Relaxed crystal structures

NaAgI2 (P4/mmm), relaxed in r2SCAN:
{"group": "P4/mmm", "cell": {"a": 4.428, "c": 6.262}, "sites": [["Ag", "1a", 0, 0, 0], ["Na", "1d", 0.5, 0.5, 0.5], ["I", "1c", 0.5, 0.5, 0], ["I", "1b", 0, 0, 0.5]]}

NaAgI2 (Cmmm), relaxed in r2SCAN:
{"group": "Cmmm", "cell": {"a": 9.035, "b": 12.559, "c": 4.42}, "sites": [["Na", "4e", 0.25, 0.25, 0], ["Ag", "2c", 0.5, 0, 0.5], ["Ag", "2d", 0, 0, 0.5], ["I", "4g", 0.2271, 0, 0], ["I", "4j", 0, 0.2719, 0.5]]}

NaLiAg2I4 (P2/m), relaxed in r2SCAN:
{"group": "P2/m", "cell": {"a": 7.561, "b": 4.355, "c": 7.585, "beta": 109.36}, "sites": [["Li", "1c", 0, 0, 0.5], ["Na", "1d", 0.5, 0, 0], ["Ag", "1h", 0.5, 0.5, 0.5], ["Ag", "1b", 0, 0.5, 0], ["I", "2m", 0.2387, 0, 0.2507], ["I", "2n", 0.2436, 0.5, 0.7333]]}

LiAgI2 (I41/amd), relaxed in r2SCAN:
{"group": "I4_1/amd", "origin": 1, "cell": {"a": 6.082, "c": 12.214}, "sites": [["Ag", "4a", 0, 0, 0], ["Li", "4b", 0, 0, 0.5], ["I", "8e", 0, 0, 0.2534]]}

NaAgI2 (I41/amd), relaxed in r2SCAN:
{"group": "I4_1/amd", "origin": 1, "cell": {"a": 6.323, "c": 12.445}, "sites": [["Ag", "4a", 0, 0, 0], ["Na", "4b", 0, 0, 0.5], ["I", "8e", 0, 0, 0.2402]]}

NaAgI2 (P4/nmm), relaxed in r2SCAN:
{"group": "P4/nmm", "origin": 2, "cell": {"a": 4.45, "c": 12.505}, "sites": [["Ag", "2c", 0.25, 0.25, 0.1229], ["Na", "2c", 0.25, 0.25, 0.6299], ["I", "2c", 0.25, 0.25, 0.3672], ["I", "2c", 0.25, 0.25, 0.8833]]}

NaLiAg2I4 (I-4m2), relaxed in r2SCAN:
{"group": "I-4m2", "cell": {"a": 6.198, "c": 12.357}, "sites": [["Ag", "2a", 0, 0, 0], ["Li", "2b", 0, 0, 0.5], ["Ag", "2c", 0, 0.5, 0.25], ["Na", "2d", 0, 0.5, 0.75], ["I", "4e", 0, 0, 0.2515], ["I", "4f", 0, 0.5, 0.4927]]}

LiAgI2 (P4/nmm), relaxed in r2SCAN:
{"group": "P4/nmm", "origin": 2, "cell": {"a": 4.297, "c": 12.237}, "sites": [["Ag", "2c", 0.25, 0.25, 0.1269], ["Li", "2c", 0.25, 0.25, 0.624], ["I", "2c", 0.25, 0.25, 0.3779], ["I", "2c", 0.25, 0.25, 0.8734]]}
